Relaxed structures: amorphous Si39Te54Se7

A learned potential made each cell by melting and quenching, and DFT then relaxed it at 0 K.

A cell of the glass, with its volume free (7 Se, 39 Si and 54 Te atoms), relaxed in r2SCAN+rVV10:
100
Lattice="15.1448 0 0 0 15.1448 0 0 0 15.1448" pbc="T T T"
Si 12.344 10.292 0.035
Si 2.564 15.015 0.453
Te 5.05 6.545 0.562
Si 6.856 4.805 0.795
Te 14.641 11.057 0.801
Te 3.353 11.226 0.787
Te 11.544 4.037 0.958
Si 8.925 9.182 1.204
Te 0.203 14.754 1.298
Te 0.824 7.186 1.366
Si 10.475 6.198 1.67
Si 11.071 9.833 1.945
Te 5.734 2.829 1.984
Te 15.031 2.295 2.096
Se 4.098 14.869 2.143
Si 8.285 5.859 2.387
Si 3.467 12.77 2.775
Te 9.479 0.922 2.872
Te 11.932 7.713 3.049
Te 7.5 8.161 3.061
Si 11.116 2.803 3.153
Te 11.571 11.805 3.351
Te 2.863 4.902 3.472
Si 7.545 2.359 3.66
Si 13.235 2.128 3.941
Te 1.345 12.657 4.138
Si 1.303 3.263 4.195
Si 8.12 4.515 4.257
Te 5.167 11.945 4.43
Te 14.198 4.228 4.95
Te 2.782 8.788 5.023
Te 10.499 4.338 5.06
Te 13.37 0.054 5.343
Te 2.357 1.351 5.455
Si 2.96 11.29 5.534
Se 6.51 5.32 5.637
Te 10.264 10.422 5.698
Te 6.701 1.374 5.819
Te 14.538 10.323 6.395
Si 0.34 0.573 6.729
Te 12.194 7.016 6.896
Si 6.437 3.539 7.124
Si 12.218 9.53 7.068
Te 1.027 5.706 7.234
Si 2.264 7.905 7.331
Te 8.663 8.806 7.647
Si 2.813 12.345 7.676
Te 4.952 13.67 7.787
Te 4.673 7.721 8.07
Te 0.741 13.687 8.182
Te 11.675 3.455 8.307
Se 0.09 2.151 8.37
Te 4.312 3.121 8.433
Si 0.799 9.434 8.364
Si 14.063 6.511 8.504
Te 12.064 14.531 8.944
Te 7.971 4.231 9.056
Si 13.14 1.638 9.184
Se 12.002 10.367 9.162
Si 9.727 10.146 9.4
Te 9.003 12.561 9.418
Te 2.344 10.926 9.717
Si 12.851 5.062 9.899
Te 7.118 0.667 10.188
Si 5.695 4.363 10.169
Si 4.585 6.41 10.209
Te 14.679 8.278 10.184
Si 5.172 14.14 10.27
Te 2.237 5.491 10.677
Te 10.901 6.079 10.955
Te 3.291 0.332 11.361
Si 13.143 2.127 11.446
Se 14.314 4.071 11.432
Te 5.538 11.942 11.52
Si 12.187 14.181 11.474
Te 9.249 8.98 11.611
Si 7.975 12.536 11.698
Se 5.442 7.526 12.015
Se 12.573 11.99 11.991
Si 8.095 14.79 12.278
Te 10.809 2.49 12.384
Te 14.225 0.158 12.501
Si 5.529 3.836 12.502
Si 10.396 0.023 12.678
Si 4.774 1.61 13.033
Si 2.309 6.449 13.019
Te 2.08 8.985 13.125
Si 9.1 11.038 13.101
Si 4.534 5.867 13.373
Te 7.779 4.151 13.637
Te 13.037 8.344 13.706
Si 11.197 11.85 13.822
Te 2.905 13.167 13.925
Te 6.576 0.224 14.241
Te 0.497 5.409 14.444
Te 2.836 2.172 14.609
Te 9.624 7.359 14.729
Si 0.112 8.9 14.769
Te 7.484 10.781 15.028
Te 10.726 14.064 14.968

A cell of the glass, with its volume free (7 Se, 39 Si and 54 Te atoms), relaxed in r2SCAN+rVV10:
100
Lattice="15.2938 0 0 0 15.2938 0 0 0 15.2938" pbc="T T T"
Te 4.527 0.811 0.018
Te 3.478 9.533 0.275
Te 6.569 7.539 0.444
Si 13.572 7.835 0.641
Te 8.554 0.878 0.842
Si 15.118 1.428 0.817
Te 13.005 15.286 0.906
Te 14.501 10.144 1.142
Si 7.796 3.278 1.184
Si 15.22 5.204 1.307
Si 12.135 11.068 1.344
Se 13.959 3.307 1.368
Si 6.294 0.06 1.649
Te 10.234 9.41 1.552
Te 5.97 12.863 1.668
Te 2.331 5.047 1.923
Te 9.726 4.451 2.341
Te 1.608 0.52 2.409
Se 6.046 3.374 2.665
Te 13.679 6.556 2.812
Te 11.813 12.686 3.276
Si 6.274 1.277 3.637
Te 7.6 7.731 3.801
Te 1.408 3.767 4.27
Si 0.038 15.118 4.275
Te 13.204 1.091 4.378
Te 2.928 12.749 4.43
Te 8.454 0.578 4.765
Si 9.119 4.322 4.82
Se 2.639 7.436 4.845
Se 4.362 1.038 4.871
Te 14.814 10.652 5.005
Si 11.09 11.161 5.238
Si 0.568 12.983 5.218
Te 11.524 8.687 5.264
Te 5.263 9.827 5.467
Si 7.591 5.938 5.568
Si 9.01 8.752 5.633
Te 8.571 11.244 5.56
Te 11.49 4.562 5.728
Si 1.298 5.824 5.698
Te 5.391 4.739 5.919
Te 15.29 1.46 6.233
Si 8.47 2.605 6.274
Si 3.733 11.558 6.53
Si 3.577 8.403 6.729
Si 5.24 0.888 7.007
Se 6.475 14.218 7.254
Si 10.517 2.912 7.414
Si 14.272 11.298 7.372
Si 6.46 2.897 7.486
Te 11.846 12.035 7.512
Te 11.552 0.626 7.558
Te 8.349 7.29 7.582
Te 0.091 5.979 7.702
Se 2.352 10.102 7.693
Te 0.454 13.294 7.722
Si 4.929 12.786 8.168
Te 3.154 0.815 8.484
Te 4.244 6.65 8.483
Te 6.364 10.934 9.143
Te 13.823 9.681 9.197
Te 10.629 4.27 9.517
Te 6.463 3.437 9.817
Si 3.979 14.119 9.836
Si 12.068 0.558 9.997
Te 14.594 0.434 10.345
Si 3.426 8.066 10.406
Te 0.732 8.255 10.519
Te 10.726 13.837 10.694
Si 4.691 9.996 10.756
Se 2.215 13.093 10.912
Si 11.261 2.488 11.159
Te 5.746 14.891 11.49
Te 7.72 7.453 11.731
Si 3.635 11.643 11.993
Te 3.556 6.523 12.449
Te 13.08 3.617 12.519
Si 6.118 9.277 12.452
Si 14.25 1.418 12.644
Te 9.436 1.783 12.781
Te 0.236 9.782 12.89
Si 10.745 14.944 12.949
Te 11.496 9.72 13.015
Si 5.347 12.879 12.975
Te 13.814 12.832 13.138
Te 7.308 11.293 13.338
Si 12.947 15.112 13.702
Si 2.34 10.865 13.771
Te 1.105 1.627 13.928
Si 7.969 6.355 14.008
Si 4.837 8.138 14.001
Te 6.988 4.022 14.136
Te 10.453 5.924 14.353
Te 15.124 6.529 14.449
Si 11.863 11.827 14.41
Te 9.853 13.36 14.675
Si 11.408 8.176 15.004
Te 1.93 12.979 15.126
Si 4.421 13.578 15.051

A cell of the glass, with its volume free (7 Se, 39 Si and 54 Te atoms), relaxed in r2SCAN+rVV10:
100
Lattice="15.1923 0 0 0 15.1923 0 0 0 15.1923" pbc="T T T"
Te 9.873 8.646 0.079
Te 5.379 11.602 0.231
Si 4.45 13.949 0.184
Se 12.184 12.775 0.271
Si 14.025 11.522 0.637
Si 13.282 14.809 0.616
Te 11.235 1.213 0.756
Si 9.921 3.84 1.048
Te 14.685 5.538 1.128
Te 13.891 8.958 1.099
Te 7.582 5.076 1.17
Te 9.108 12.659 1.647
Te 3.244 4.363 1.803
Se 7.05 0.992 1.985
Si 1.224 9.086 1.956
Si 6.658 12.413 2.226
Te 3.39 14.641 2.356
Te 2.035 11.405 2.493
Te 14.818 14.759 2.625
Si 14.846 12.257 2.71
Si 1.299 5.444 2.926
Si 5.841 14.492 2.971
Te 4.396 8.136 3.129
Te 11.224 4.271 3.364
Si 13.504 5.312 3.362
Si 7.04 4.734 3.597
Si 1.946 7.606 3.611
Si 4.705 4.31 3.888
Si 9.869 12.679 4.079
Te 11.003 10.438 4.278
Te 6.362 10.962 4.251
Se 0.067 4.306 4.511
Te 11.081 14.898 4.503
Te 12.776 7.421 4.568
Te 4.079 2.022 4.681
Te 8.275 2.896 4.875
Te 7.717 6.824 4.889
Si 14.242 11.434 4.89
Si 6.435 14.506 5.241
Si 7.908 12.669 5.315
Si 5.354 7.474 5.405
Si 14.533 9.097 5.437
Se 1.451 8.27 5.738
Si 6.301 1.596 5.754
Te 1.132 12.536 5.876
Te 3.957 5.479 5.984
Te 12.814 2.416 6.473
Si 12.408 11.291 6.459
Te 4.514 13.57 6.568
Si 11.556 0.284 6.949
Te 5.564 9.196 7.271
Se 1.113 0.897 7.605
Te 8.371 12.174 7.699
Te 13.81 9.6 7.799
Si 10.481 10.816 7.798
Si 0.303 13.933 7.792
Te 9.905 8.319 7.879
Te 9.379 0.531 8.245
Te 5.922 2.145 8.171
Te 12.954 13.692 8.224
Te 1.316 4.633 8.433
Te 13.986 5.707 8.54
Si 4.79 15.127 8.531
Si 12.695 3.557 8.748
Si 2.586 0.282 9.275
Te 10.431 4.548 9.256
Si 4.662 8.222 9.422
Te 2.16 8.579 9.761
Te 1.501 13.283 9.938
Te 4.872 5.757 9.959
Si 9.737 2.287 10.071
Te 6.192 13.804 10.149
Si 2.369 6.105 10.212
Se 13.511 2.086 10.294
Te 10.857 11.2 10.294
Si 9.884 8.89 10.352
Te 2.717 2.175 10.979
Te 5.712 9.817 11.117
Si 11.539 1.601 11.391
Te 7.661 2.743 11.426
Se 11.353 7.65 11.653
Si 7.96 8.852 11.72
Si 6.519 0.465 11.789
Te 11.234 14.36 11.984
Te 14.634 7.284 12.355
Si 4.341 0.986 12.516
Te 1.519 5.512 12.526
Te 7.739 6.507 12.572
Te 3.04 14.149 13.316
Si 10.083 6.924 13.44
Te 8.846 10.49 13.501
Si 12.049 1.006 13.55
Te 0.121 11.38 13.642
Te 7.858 14.647 13.664
Te 14.534 0.602 13.849
Si 0.244 8.907 14.141
Te 5.027 2.551 14.339
Te 11.273 4.902 14.263
Te 2.417 8.119 15.104
Si 6.116 0.421 15.185

A cell of the glass, with its volume free (7 Se, 39 Si and 54 Te atoms), relaxed in r2SCAN+rVV10:
100
Lattice="15.1069 0 0 0 15.1069 0 0 0 15.1069" pbc="T T T"
Te 2.113 14.848 0.284
Te 5.633 13.834 0.369
Si 11.031 8.318 0.842
Te 14.761 2.953 0.868
Se 6.042 2.605 1.049
Te 1.114 9.173 1.365
Si 6.539 11.801 1.546
Te 12.767 6.658 1.694
Te 4.547 10.301 1.726
Si 7.878 1.503 1.935
Si 6.378 8.58 1.977
Te 9.974 2.797 2.219
Si 13.428 14.591 2.434
Si 1.736 14.648 2.795
Te 5.693 6.364 2.906
Si 10.055 8.769 2.921
Si 14.322 1.632 2.966
Te 15.104 12.874 3.211
Si 7.921 9.531 3.5
Se 7.374 0.06 3.607
Si 0.482 8.177 3.634
Te 9.85 6.378 3.703
Te 4.018 14.079 3.671
Te 11.312 14.156 3.719
Te 7.755 12.005 3.756
Si 13.277 7.964 3.862
Se 1.245 1.419 4.003
Te 1.102 5.721 3.969
Te 11.903 10.076 4.045
Si 10.859 1.488 4.182
Te 12.909 2.889 4.627
Si 7.528 6.666 4.647
Te 5.861 3.259 5.077
Si 7.254 1.24 5.566
Se 7.367 8.742 5.585
Si 1.227 9.43 5.601
Te 3.505 10.518 5.755
Si 3.468 13.053 5.904
Si 9.493 1.748 6.072
Te 12.926 6.781 6.099
Si 7.368 4.94 6.218
Si 0.232 6.024 6.365
Te 14.401 10.76 6.557
Te 9.739 4.172 6.666
Se 5.51 12.929 7.021
Te 1.603 14.247 7.062
Te 1.808 7.712 7.338
Si 6.579 14.929 7.335
Se 10.432 0.312 7.593
Te 0.543 3.906 7.754
Te 9.313 11.841 7.98
Si 0.634 12.183 8.141
Te 6.106 5.567 8.292
Si 8.616 14.234 8.361
Te 9.796 7.841 8.545
Te 5.375 1.437 8.87
Te 6.07 9.489 9.125
Si 7.409 7.404 9.477
Te 12.332 5.225 9.579
Te 2.246 10.982 9.675
Te 13.993 13.016 9.766
Si 7.961 10.942 9.933
Si 14.513 4.075 10.081
Te 14.436 1.534 10.178
Te 8.901 3.091 10.172
Si 8.273 14.536 10.648
Si 7.107 1.428 10.696
Te 13.392 9.087 10.75
Si 10.931 8.269 10.828
Te 2.216 6.793 10.89
Si 0.891 12.483 11.21
Te 6.677 12.701 11.228
Te 6.775 6.324 11.704
Te 2.371 14.488 11.673
Si 0.779 4.959 11.809
Te 9.41 10.04 11.815
Te 11.05 6.012 11.982
Te 10.383 14.777 11.999
Si 10.328 2.217 12.132
Si 0.672 1.182 12.309
Se 5.612 1.557 12.501
Te 2.315 3.091 12.547
Te 4.104 9.816 12.735
Te 12.446 2.975 13.108
Si 2.538 7.866 13.149
Si 13.959 9.565 13.201
Si 5.756 7.976 13.344
Te 0.356 11.635 13.5
Te 14.577 5.782 13.826
Te 8.98 3.404 13.951
Si 7.036 1.96 14.196
Si 0.413 8.08 14.211
Si 15.011 0.831 14.59
Te 4.116 6.438 14.559
Te 9.299 6.977 14.673
Te 12.048 10.308 14.729
Si 7.363 8.602 14.962
Te 8.269 10.95 15.005
Te 12.914 14.57 15.077
Te 8.195 14.872 15.1

A cell of the glass, with its volume free (7 Se, 39 Si and 54 Te atoms), relaxed in r2SCAN+rVV10:
100
Lattice="15.127 0 0 0 15.127 0 0 0 15.127" pbc="T T T"
Si 9.835 9.502 0.3
Si 8.145 11.195 0.369
Si 9.463 5.868 0.838
Si 5.705 14.553 0.814
Te 12.992 14.016 0.891
Si 7.921 0.189 0.972
Te 5.685 5.209 0.978
Te 3.934 1.152 1.122
Si 12.901 7.868 1.11
Si 11.964 10.069 1.063
Te 3.456 11.454 1.218
Si 7.953 4.14 1.341
Te 1.927 4.113 1.738
Si 13.189 4.34 1.709
Te 8.407 7.967 1.709
Si 10.729 13.375 1.747
Si 11.589 6.033 1.768
Te 0.058 7.772 2.252
Si 5.297 12.774 2.281
Si 15.067 5.282 2.76
Te 7.36 11.384 2.772
Te 12.338 2.341 3.031
Te 11.105 11.25 3.133
Te 9.344 15.051 3.074
Se 3.286 7.355 3.328
Si 3.553 0.79 3.606
Te 8.07 3.533 3.792
Se 1.28 0.851 3.913
Si 1.863 3.102 4.055
Si 10.607 3.677 4.305
Te 11.372 6.077 4.271
Te 1.545 10.906 4.287
Te 4.744 13.877 4.474
Si 2.943 8.799 4.903
Te 4.174 2.778 5.036
Te 0.202 4.585 5.185
Te 12.985 9.074 5.304
Te 8.507 8.214 5.84
Te 4.835 10.157 5.944
Si 0.162 9.87 6.073
Te 7.234 1.311 6.649
Si 10.628 3.236 6.646
Te 4.924 6.176 6.669
Te 10.856 12.454 6.746
Te 1.564 8.023 6.944
Se 7.122 12.639 6.87
Si 6.24 8.346 6.985
Te 11.262 0.901 7.34
Si 12.249 10.439 7.302
Te 8.249 3.761 7.393
Se 11.98 4.872 7.522
Te 14.47 11.571 7.782
Te 0.086 1.22 7.961
Si 8.905 9.368 8.033
Si 8.858 11.692 8.008
Te 2.462 13.272 8.153
Se 2.197 4.274 8.674
Te 5.801 0.587 8.933
Si 4.099 5.565 8.952
Si 6.42 13.299 8.955
Si 12.974 1.628 9.093
Te 11.172 9.015 9.127
Se 6.99 8.736 9.152
Si 12.231 3.822 9.557
Si 1.174 14.877 9.688
Te 4.323 12.151 9.845
Te 5.527 3.875 10.136
Te 8.383 12.539 10.352
Te 3.89 7.504 10.543
Si 3.074 3.31 10.582
Te 9.926 3.576 10.595
Te 13.815 5.338 10.8
Te 13.609 11.743 10.782
Te 2.729 0.913 11.326
Si 14.703 14.019 11.261
Te 12.849 0.622 11.391
Te 7.396 6.711 12.435
Te 2.159 4.357 12.707
Si 3.902 6.154 12.725
Te 3.307 10.171 12.656
Te 11.596 12.015 12.713
Te 14.873 8.304 12.774
Si 10.674 4.23 12.882
Te 6.612 2.617 13.092
Si 12.816 5.143 13.112
Te 10.562 8.324 13.144
Te 5.398 13.875 13.506
Te 0.779 14.004 13.512
Si 5.871 5.066 13.562
Si 9.448 6.057 13.653
Si 12.991 7.38 13.929
Se 6.705 10.26 14.024
Te 0.214 11.249 14.072
Si 4.789 11.504 14.207
Te 3.426 7.988 14.44
Te 10.669 2.301 14.511
Te 14.183 3.616 14.604
Te 9.149 13.478 14.695
Si 12.986 11.747 14.824
Si 8.202 2.304 15.038

A cell of the glass, with its volume free (7 Se, 39 Si and 54 Te atoms), relaxed in r2SCAN+rVV10:
100
Lattice="15.0876 0 0 0 15.0876 0 0 0 15.0876" pbc="T T T"
Te 4.876 6.647 0.266
Si 2.483 13.168 0.306
Si 3.928 4.332 0.445
Te 11.87 5.626 0.522
Si 9.36 5.828 0.622
Te 8.395 11.8 0.628
Si 12.09 15.004 0.578
Te 14.408 0.888 0.793
Te 1.515 8.571 0.839
Si 4.696 12.625 0.785
Te 10.166 1.512 0.95
Se 4.665 10.425 1.335
Te 1.599 4.385 1.469
Si 0.146 10.605 1.465
Te 5.098 2.735 2.003
Te 11.39 9.585 2.054
Te 11.77 13.343 2.447
Si 11.928 7.143 2.528
Te 1.31 12.634 2.495
Si 8.115 13.141 2.599
Si 9.742 14.84 2.674
Te 5.597 14.057 2.822
Te 8.462 5.265 2.904
Si 2.842 2.998 3.149
Si 13.699 9.811 3.104
Si 14.574 1.365 3.308
Te 6.88 8.922 3.448
Te 14.231 7.35 3.519
Si 4.832 10.348 3.638
Se 1.751 1.109 3.79
Te 13.155 3.421 3.788
Se 4.895 5.682 4.345
Te 10.621 6.079 4.429
Te 9.577 1.07 4.798
Te 2.949 9.149 4.837
Si 4.964 12.453 4.774
Te 8.785 12.105 4.884
Si 3.267 4.239 5.085
Te 13.747 15.003 5.223
Si 12.007 1.721 5.271
Te 13.843 11.043 5.289
Si 4.567 7.454 5.775
Te 2.733 13.142 5.801
Te 1.123 5.255 5.978
Te 6.857 8.475 6.162
Si 6.787 12.843 6.214
Te 12.305 8.816 6.483
Te 6.667 0.161 7.027
Te 4.038 2.966 7.175
Te 9.276 3.364 7.321
Si 11.441 2.043 7.513
Si 3.788 6.906 7.917
Te 10.459 10.722 7.868
Si 2.633 4.894 7.974
Se 10.897 14.923 7.966
Te 13.718 7.377 8.113
Si 3.041 13.659 8.271
Te 6.201 11.656 8.367
Se 2.107 8.326 8.523
Te 1.458 0.465 8.804
Si 5.275 14.029 8.767
Te 13.173 3.169 8.914
Te 9.742 6.989 8.95
Te 5.749 7.37 9.433
Si 9.492 4.567 9.497
Te 2.558 11.614 9.724
Te 13.76 12.579 9.777
Si 11.761 14.117 9.934
Te 1.476 4.794 10.217
Si 10.078 10.544 10.346
Si 2.062 7.253 10.55
Te 7.352 3.859 10.589
Si 11.461 3.919 10.622
Te 9.603 12.976 10.731
Si 0.332 14.3 10.711
Te 5.401 0.344 10.886
Si 10.798 7.311 11.231
Si 4.219 7.43 11.439
Te 7.926 9.648 11.409
Te 12.033 9.489 11.487
Se 12.372 5.719 11.728
Si 2.045 13.045 11.739
Si 12.27 0.3 11.835
Se 14.481 0.85 12.031
Te 0.456 8.283 12.147
Te 10.778 2.219 12.359
Si 7.38 5.571 12.453
Si 8.801 7.495 12.469
Si 3.956 14.16 12.58
Te 4.445 9.589 12.741
Si 5.102 5.891 12.961
Te 4.039 3.585 13.125
Si 2.084 9.554 13.646
Te 11.414 13.755 13.555
Si 1.473 11.825 13.695
Te 5.991 13.065 13.785
Te 2.632 0.411 14.338
Te 8.173 4.093 14.342
Te 14.163 11.595 14.474
Te 8.676 8.131 14.911
